Relaxed structures: F-43m ZnSe(110) on Pca21 Bi2MoO6(120)

5 cells of ZnSe(110) on 1 of Bi2MoO6(120), with [001] along [001]; the film is strained by −2.1% and −3.0% in the plane and +2.1% along its normal. The learned potential PET-MAD placed the film on the substrate, for up to three pairs of terminations. DFT then relaxed up to 6 Å on each side of the interface, with the rest of the substrate held and the rest of the film rigid, and the same atoms of each slab alone.

The interface (32 Bi, 16 Mo, 96 O, 50 Se and 50 Zn atoms), relaxed in r2SCAN+rVV10:
244
Lattice="5.4732 0 0 0 19.5393 0 0 0 53.76" pbc="T T F"
O 0.156 5.179 7.044
O 3.651 7.038 7.588
Mo 5.077 6.279 8.227
O 0.628 7.691 8.742
O 0.793 13.963 8.902
Bi 0.195 2.268 9.036
O 1.781 5.245 9.216
Bi 2.814 11.96 9.213
O 3.595 3.028 9.305
O 1.574 0.433 9.402
O 1.47 10.358 9.384
O 4.472 0.548 9.523
Bi 2.615 8.443 9.503
O 4.085 10.295 9.47
O 4.462 5.443 9.779
O 4.035 15.301 9.817
Bi 0.206 18.336 9.762
Mo 2.772 4.371 10.293
Mo 5.345 14.275 10.338
O 1.313 3.134 10.833
O 4.475 12.756 10.917
O 1.829 12.81 11.092
Bi 2.801 0.66 11.15
Bi 5.443 10.233 11.165
O 1.533 8.384 11.489
O 1.622 18.218 11.471
O 4.364 18.231 11.512
O 4.279 8.361 11.553
O 0.659 15.278 11.63
O 4.126 3.127 11.789
O 2.785 5.421 11.773
Bi 0.1 6.636 12.049
O 0.519 1.037 12.087
O 3.263 10.809 12.146
Bi 2.857 16.432 12.082
Mo 2.788 12.482 12.607
Mo 0.075 2.747 12.735
O 3.452 14.115 13.115
O 0.578 4.409 13.289
Bi 2.802 8.713 13.291
Bi 0.033 18.65 13.349
O 0.512 9.777 13.69
O 1.467 12.21 13.727
O 3.339 19.484 13.731
O 2.032 2.37 13.796
O 1.545 6.947 13.815
O 4.35 16.717 13.829
O 4.282 6.89 13.899
O 1.613 16.672 13.894
O 4.769 2.103 14.192
Bi 2.755 5.149 14.175
Bi 0.076 14.911 14.192
O 4.203 11.834 14.282
Mo 2.839 1.269 14.934
Mo 0.102 11.001 15.024
O 1.467 0.436 15.676
Bi 0.018 7.121 15.784
O 2.032 10.167 15.766
Bi 2.813 16.898 15.766
O 4.282 5.323 16.143
O 1.545 5.38 16.059
O 1.613 15.092 16.13
O 4.35 15.137 16.064
O 4.203 0.06 16.232
O 4.769 9.899 16.162
O 0.602 12.325 16.227
O 3.249 2.493 16.269
O 0.602 17.612 16.499
Bi 0.018 3.487 16.63
O 3.249 7.827 16.573
Bi 2.813 13.271 16.617
Mo 2.839 9.52 17.212
Mo 0.102 19.221 17.28
O 0.512 1.376 17.92
Bi 2.755 5.715 17.863
Bi 0.076 15.471 17.876
O 3.339 11.13 17.993
O 0.512 6.71 18.224
O 1.545 3.879 18.349
O 1.467 9.142 18.261
O 3.339 16.417 18.266
O 2.032 18.842 18.331
O 4.282 3.823 18.433
O 1.613 13.605 18.428
O 4.35 13.649 18.363
Bi 2.755 2.081 18.709
Bi 0.076 11.844 18.726
O 4.769 18.575 18.726
O 4.203 8.766 18.817
Mo 2.839 17.741 19.469
Mo 0.102 7.933 19.558
O 1.467 16.908 20.21
Bi 0.018 4.054 20.318
O 2.032 7.099 20.3
Bi 2.813 13.831 20.3
O 1.545 2.312 20.594
O 4.271 2.253 20.636
O 4.35 12.069 20.599
O 4.788 6.852 20.703
O 3.285 18.973 20.738
O 0.574 9.268 20.798
O 1.606 12.053 20.762
O 4.151 16.458 20.757
Bi 0.122 0.484 21.05
O 3.34 4.766 21.069
O 0.613 14.576 21.223
Bi 2.717 10.128 21.276
Mo 2.828 6.385 21.717
Mo 0.066 16.24 21.824
O 0.463 17.959 22.239
O 3.227 8.143 22.398
Bi 0.046 12.353 22.435
Bi 2.975 2.546 22.479
O 1.419 5.855 22.595
O 1.61 0.798 22.93
O 4.396 0.797 22.851
O 5.346 3.715 22.851
O 4.314 10.537 22.999
O 1.943 15.975 23.023
O 3.452 13.404 23.053
Bi 5.321 8.566 23.174
O 1.605 10.328 23.232
Bi 2.712 18.413 23.189
O 4.182 6.092 23.344
O 4.717 15.883 23.394
Mo 5.443 5.013 24.135
Mo 2.589 14.651 24.064
O 1.175 13.81 24.617
Bi 0.079 0.751 24.708
O 1.554 3.698 24.759
O 1.31 18.335 24.853
O 4.149 18.56 24.923
O 3.692 2.175 25.018
O 0.904 6.362 24.963
O 4.207 8.773 24.997
Bi 2.909 10.444 24.997
Bi 5.307 16.892 25.418
O 4.374 4.551 25.461
O 3.272 15.37 25.509
Bi 2.967 6.993 25.824
Mo 2.691 3.252 26.087
O 1.905 8.869 26.237
O 1.872 1.985 26.977
O 2.315 4.833 27.033
Zn 0.85 9.03 27.883
Se 4.91 10.995 27.868
Se 4.92 7.035 28.07
Se 4.964 14.869 28.134
Se 5.011 18.736 28.076
Se 4.724 3.11 28.183
Zn 0.77 4.985 28.239
Zn 0.755 1.264 28.447
Zn 0.629 12.873 28.642
Zn 0.645 16.79 28.861
Se 2.193 8.995 30.043
Zn 3.764 10.819 30.042
Zn 3.654 7.054 30.152
Zn 3.735 14.803 30.22
Zn 3.731 18.842 30.162
Se 2.253 1.188 30.313
Zn 3.59 3.217 30.281
Se 2.162 5.141 30.273
Se 2.348 12.831 30.261
Se 2.402 16.815 30.382
Se 4.96 7.09 32.236
Zn 0.991 8.997 32.195
Se 4.981 10.92 32.2
Zn 0.914 1.192 32.317
Se 4.986 3.152 32.278
Zn 0.896 5.136 32.309
Zn 0.958 12.842 32.278
Se 5.039 14.825 32.281
Zn 0.93 16.813 32.324
Se 4.998 18.765 32.261
Se 2.274 1.18 34.307
Zn 3.683 3.134 34.307
Se 2.274 5.088 34.307
Zn 3.683 7.042 34.307
Se 2.274 8.996 34.307
Zn 3.683 10.95 34.307
Se 2.274 12.904 34.307
Zn 3.683 14.858 34.307
Se 2.274 16.812 34.307
Zn 3.683 18.766 34.307
Zn 0.947 1.18 36.345
Se 5.01 3.134 36.345
Zn 0.947 5.088 36.345
Se 5.01 7.042 36.345
Zn 0.947 8.996 36.345
Se 5.01 10.95 36.345
Zn 0.947 12.904 36.345
Se 5.01 14.858 36.345
Zn 0.947 16.812 36.345
Se 5.01 18.766 36.345
Se 2.274 1.18 38.383
Zn 3.683 3.134 38.382
Se 2.274 5.088 38.383
Zn 3.683 7.042 38.382
Se 2.274 8.996 38.383
Zn 3.683 10.95 38.382
Se 2.274 12.904 38.383
Zn 3.683 14.858 38.382
Se 2.274 16.812 38.383
Zn 3.683 18.766 38.382
Zn 0.947 1.18 40.42
Se 5.01 3.134 40.42
Zn 0.947 5.088 40.42
Se 5.01 7.042 40.42
Zn 0.947 8.996 40.42
Se 5.01 10.95 40.42
Zn 0.947 12.904 40.42
Se 5.01 14.858 40.42
Zn 0.947 16.812 40.42
Se 5.01 18.766 40.42
Zn 3.668 3.14 42.425
Zn 3.668 7.048 42.425
Zn 3.668 10.956 42.425
Zn 3.668 14.863 42.425
Zn 3.668 18.771 42.425
Se 2.253 1.185 42.479
Se 2.253 5.093 42.479
Se 2.253 9.001 42.479
Se 2.253 12.909 42.479
Se 2.253 16.817 42.479
Se 5.018 3.143 44.451
Se 5.018 7.051 44.451
Se 5.018 10.959 44.451
Se 5.018 14.867 44.451
Se 5.018 18.774 44.451
Zn 0.97 1.189 44.586
Zn 0.97 5.097 44.586
Zn 0.97 9.005 44.586
Zn 0.97 12.913 44.586
Zn 0.97 16.821 44.586
Zn 3.271 3.143 46.058
Zn 3.271 7.051 46.058
Zn 3.271 10.959 46.058
Zn 3.271 14.867 46.058
Zn 3.271 18.774 46.058
Se 2.132 1.189 46.715
Se 2.132 5.097 46.715
Se 2.132 9.005 46.715
Se 2.132 12.912 46.715
Se 2.132 16.82 46.715

The strained slab of F-43m ZnSe(110) alone (50 Se and 50 Zn atoms), relaxed in r2SCAN+rVV10:
100
Lattice="5.4732 0 0 0 19.5393 0 0 0 32" pbc="T T F"
Se 4.885 3.156 6.646
Se 4.884 7.065 6.646
Se 4.884 10.972 6.646
Se 4.883 14.88 6.644
Se 4.884 18.787 6.646
Zn 0.552 1.202 7.303
Zn 0.551 5.111 7.304
Zn 0.551 9.019 7.303
Zn 0.551 12.926 7.303
Zn 0.552 16.834 7.303
Zn 3.727 3.157 8.779
Zn 3.726 7.065 8.78
Zn 3.727 10.973 8.779
Zn 3.726 14.88 8.778
Zn 3.726 18.788 8.779
Se 2.299 1.203 8.912
Se 2.299 5.11 8.912
Se 2.299 9.019 8.911
Se 2.299 12.926 8.911
Se 2.298 16.833 8.911
Zn 0.955 1.2 10.942
Se 5.01 3.154 10.887
Zn 0.955 5.108 10.942
Se 5.01 7.062 10.887
Zn 0.955 9.016 10.942
Se 5.01 10.971 10.887
Zn 0.955 12.924 10.942
Se 5.009 14.878 10.886
Zn 0.954 16.832 10.942
Se 5.009 18.786 10.887
Se 2.299 1.198 12.948
Zn 3.708 3.151 12.948
Se 2.299 5.105 12.948
Zn 3.708 7.059 12.948
Se 2.299 9.013 12.948
Zn 3.708 10.967 12.948
Se 2.299 12.921 12.948
Zn 3.708 14.875 12.948
Se 2.299 16.829 12.948
Zn 3.708 18.783 12.948
Zn 0.971 1.198 14.986
Se 5.035 3.151 14.986
Zn 0.971 5.106 14.986
Se 5.035 7.059 14.986
Zn 0.971 9.013 14.986
Se 5.035 10.967 14.986
Zn 0.971 12.921 14.986
Se 5.035 14.875 14.986
Zn 0.971 16.829 14.986
Se 5.035 18.783 14.986
Se 2.299 1.198 17.023
Zn 3.708 3.151 17.023
Se 2.299 5.105 17.023
Zn 3.708 7.059 17.023
Se 2.299 9.013 17.023
Zn 3.708 10.967 17.023
Se 2.299 12.921 17.023
Zn 3.708 14.875 17.023
Se 2.299 16.829 17.023
Zn 3.708 18.783 17.023
Zn 0.971 1.198 19.061
Se 5.035 3.151 19.061
Zn 0.971 5.106 19.061
Se 5.035 7.059 19.061
Zn 0.971 9.013 19.061
Se 5.035 10.967 19.061
Zn 0.971 12.921 19.061
Se 5.035 14.875 19.061
Zn 0.971 16.829 19.061
Se 5.035 18.783 19.061
Se 2.277 1.203 21.119
Zn 3.693 3.157 21.066
Se 2.277 5.111 21.119
Zn 3.693 7.065 21.066
Se 2.277 9.018 21.119
Zn 3.693 10.973 21.066
Se 2.277 12.926 21.119
Zn 3.693 14.881 21.066
Se 2.277 16.834 21.119
Zn 3.693 18.788 21.066
Se 5.043 3.16 23.092
Se 5.043 7.068 23.092
Se 5.043 10.976 23.092
Se 5.043 14.884 23.092
Se 5.043 18.792 23.092
Zn 0.995 1.206 23.227
Zn 0.995 5.114 23.227
Zn 0.995 9.022 23.227
Zn 0.995 12.93 23.227
Zn 0.995 16.838 23.227
Zn 3.296 3.16 24.698
Zn 3.296 7.068 24.698
Zn 3.296 10.976 24.698
Zn 3.296 14.884 24.698
Zn 3.296 18.792 24.698
Se 2.157 1.206 25.356
Se 2.157 5.114 25.356
Se 2.157 9.022 25.356
Se 2.157 12.93 25.356
Se 2.157 16.837 25.356

The interface (32 Bi, 16 Mo, 96 O, 50 Se and 50 Zn atoms), relaxed in r2SCAN+rVV10:
244
Lattice="5.4732 0 0 0 19.5393 0 0 0 53.76" pbc="T T F"
O 0.053 4.756 6.904
O 3.949 7.05 7.097
Bi 0.393 9.632 7.568
Mo 5.235 6.16 7.837
O 0.997 7.616 7.816
Bi 0.252 2.236 8.792
O 0.563 13.895 8.777
O 3.712 3.267 9.047
O 1.814 5.393 8.989
O 1.804 10.002 8.982
O 1.604 0.465 9.22
O 4.542 9.585 9.153
O 4.474 0.601 9.306
O 4.536 5.757 9.462
Bi 2.831 8.184 9.558
Bi 0.222 18.354 9.569
O 3.888 15.178 9.869
Mo 2.758 4.421 10.072
Mo 5.296 14.213 10.274
O 1.367 3.258 10.567
Bi 2.857 0.572 11.018
O 1.827 13.014 11.011
Bi 5.406 10.252 11.125
O 4.615 12.747 11.134
O 1.609 18.23 11.269
O 4.365 18.286 11.286
O 1.493 8.42 11.356
O 0.664 15.398 11.435
O 2.952 5.499 11.512
O 4.227 8.393 11.475
O 4.144 3.149 11.588
O 0.559 1.127 11.849
Bi 0.072 6.602 11.949
O 3.229 10.775 11.905
Bi 2.798 16.29 11.867
Mo 2.772 12.544 12.362
Mo 0.07 2.737 12.562
O 3.346 14.204 13.011
O 0.607 4.431 13.074
Bi 2.738 8.821 13.175
Bi 0.043 18.538 13.163
O 0.512 9.777 13.511
O 1.467 12.21 13.549
O 2.032 2.37 13.618
O 1.545 6.947 13.637
O 3.339 19.484 13.553
O 4.282 6.89 13.721
O 1.613 16.672 13.716
O 4.35 16.717 13.651
O 4.769 2.103 14.014
Bi 2.755 5.149 13.997
Bi 0.076 14.911 14.014
O 4.203 11.834 14.104
Mo 2.839 1.269 14.757
Mo 0.102 11.001 14.846
O 1.467 0.436 15.498
Bi 0.018 7.121 15.606
O 2.032 10.167 15.588
Bi 2.813 16.898 15.588
O 1.545 5.38 15.881
O 4.35 15.137 15.886
O 4.282 5.323 15.965
O 4.769 9.899 15.984
O 0.602 12.325 16.049
O 1.613 15.092 15.952
O 4.203 0.06 16.054
O 3.249 2.493 16.091
O 0.602 17.612 16.321
O 3.249 7.827 16.395
Bi 2.813 13.271 16.439
Bi 0.018 3.487 16.452
Mo 2.839 9.52 17.034
Mo 0.102 19.221 17.102
O 0.512 1.376 17.742
Bi 2.755 5.715 17.684
Bi 0.076 15.471 17.698
O 3.339 11.13 17.815
O 0.512 6.71 18.046
O 1.467 9.142 18.083
O 3.339 16.417 18.088
O 1.545 3.879 18.171
O 1.613 13.605 18.25
O 4.35 13.649 18.185
O 2.032 18.842 18.153
O 4.282 3.823 18.255
Bi 2.755 2.081 18.531
Bi 0.076 11.844 18.548
O 4.769 18.575 18.548
O 4.203 8.766 18.639
Mo 2.839 17.741 19.291
Mo 0.102 7.933 19.38
O 1.467 16.908 20.032
Bi 0.018 4.054 20.14
O 2.032 7.099 20.122
Bi 2.813 13.831 20.122
O 1.545 2.312 20.416
O 4.35 12.069 20.421
O 4.287 2.229 20.451
O 0.658 9.279 20.54
O 1.649 12.008 20.475
O 4.246 16.493 20.544
O 4.718 6.955 20.592
O 3.289 18.949 20.602
O 3.336 4.731 20.818
Bi 0.073 0.34 20.909
Bi 2.785 10.243 20.956
O 0.665 14.511 21.094
Mo 2.732 6.297 21.535
Mo 0.046 16.19 21.757
Bi 2.872 2.502 22.162
O 0.438 17.929 22.224
O 1.287 5.631 22.252
Bi 0.058 12.504 22.253
O 1.619 0.738 22.601
O 4.334 0.759 22.697
O 2.898 7.76 22.75
O 3.371 13.274 22.746
O 0.119 3.428 22.784
O 1.649 10.526 22.844
O 4.346 10.542 22.818
O 1.881 15.968 23.023
O 4.561 15.656 23.082
Bi 2.787 18.395 23.099
O 4.047 5.622 23.174
Bi 0.227 8.786 23.228
Mo 5.436 4.808 23.937
Mo 2.553 14.506 23.883
O 1.143 13.552 24.321
Bi 0.134 0.922 24.47
O 0.815 6.274 24.633
Bi 3.005 10.675 24.574
O 1.861 3.714 24.677
O 4.306 8.984 24.918
O 1.631 18.849 24.895
O 4.309 18.773 24.934
Bi 2.903 7.261 24.98
O 1.646 8.988 24.995
O 4.519 4.17 25.337
O 3.314 14.839 25.366
O 3.712 1.729 25.692
Mo 2.745 3.402 26.17
Bi 3.002 19.386 26.449
O 1.704 2.22 27.019
O 2.308 4.875 27.082
Se 4.984 7.328 28.042
Se 4.991 11.287 28.045
Se 4.989 15.193 28.093
Se 4.766 3.528 28.391
Zn 0.885 5.364 28.386
Se 5.294 19.108 28.378
Zn 0.797 1.758 28.716
Zn 0.643 9.297 28.668
Zn 0.676 13.237 28.727
Zn 0.77 16.98 28.877
Zn 3.826 7.316 30.186
Zn 3.822 11.261 30.204
Se 2.378 9.312 30.32
Zn 3.887 15.156 30.261
Se 2.254 5.494 30.417
Se 2.4 13.232 30.372
Zn 3.861 19.174 30.354
Se 2.393 1.546 30.484
Zn 3.698 3.591 30.509
Se 2.502 17.146 30.456
Se 5.084 11.284 32.349
Se 5.042 7.435 32.359
Zn 1.066 9.338 32.401
Zn 1.062 13.214 32.425
Se 5.122 15.178 32.391
Zn 1.066 17.133 32.439
Se 5.123 19.092 32.432
Zn 1.025 1.526 32.468
Se 5.124 3.508 32.457
Zn 1.005 5.515 32.468
Se 2.383 1.53 34.457
Zn 3.792 3.484 34.457
Se 2.383 5.438 34.457
Zn 3.792 7.392 34.457
Se 2.383 9.346 34.457
Zn 3.792 11.3 34.457
Se 2.383 13.254 34.457
Zn 3.792 15.208 34.457
Se 2.383 17.162 34.457
Zn 3.792 19.116 34.457
Zn 1.055 1.53 36.495
Se 5.119 3.484 36.495
Zn 1.055 5.438 36.495
Se 5.119 7.392 36.495
Zn 1.055 9.346 36.495
Se 5.119 11.3 36.495
Zn 1.055 13.254 36.495
Se 5.119 15.207 36.495
Zn 1.055 17.162 36.495
Se 5.119 19.115 36.495
Se 2.383 1.53 38.532
Zn 3.792 3.484 38.532
Se 2.383 5.438 38.532
Zn 3.792 7.392 38.532
Se 2.383 9.346 38.532
Zn 3.792 11.3 38.532
Se 2.383 13.254 38.532
Zn 3.792 15.208 38.532
Se 2.383 17.162 38.532
Zn 3.792 19.116 38.532
Zn 1.055 1.53 40.57
Se 5.119 3.484 40.57
Zn 1.055 5.438 40.57
Se 5.119 7.392 40.57
Zn 1.055 9.346 40.57
Se 5.119 11.3 40.57
Zn 1.055 13.254 40.57
Se 5.119 15.207 40.57
Zn 1.055 17.162 40.57
Se 5.119 19.115 40.57
Se 2.361 1.535 42.628
Zn 3.777 3.49 42.575
Se 2.361 5.443 42.628
Zn 3.777 7.397 42.575
Se 2.361 9.351 42.628
Zn 3.777 11.305 42.575
Se 2.361 13.259 42.628
Zn 3.777 15.213 42.575
Se 2.361 17.166 42.628
Zn 3.777 19.121 42.575
Se 5.126 3.493 44.601
Se 5.126 7.401 44.601
Se 5.126 11.308 44.601
Se 5.126 15.216 44.601
Se 5.126 19.124 44.601
Zn 1.079 1.539 44.736
Zn 1.079 5.447 44.736
Zn 1.079 9.355 44.736
Zn 1.079 13.263 44.736
Zn 1.079 17.171 44.736
Zn 3.38 3.493 46.208
Zn 3.38 7.401 46.208
Zn 3.38 11.308 46.208
Zn 3.38 15.216 46.208
Zn 3.38 19.124 46.208
Se 2.24 1.538 46.865
Se 2.24 5.446 46.865
Se 2.24 9.354 46.865
Se 2.24 13.262 46.865
Se 2.24 17.17 46.865
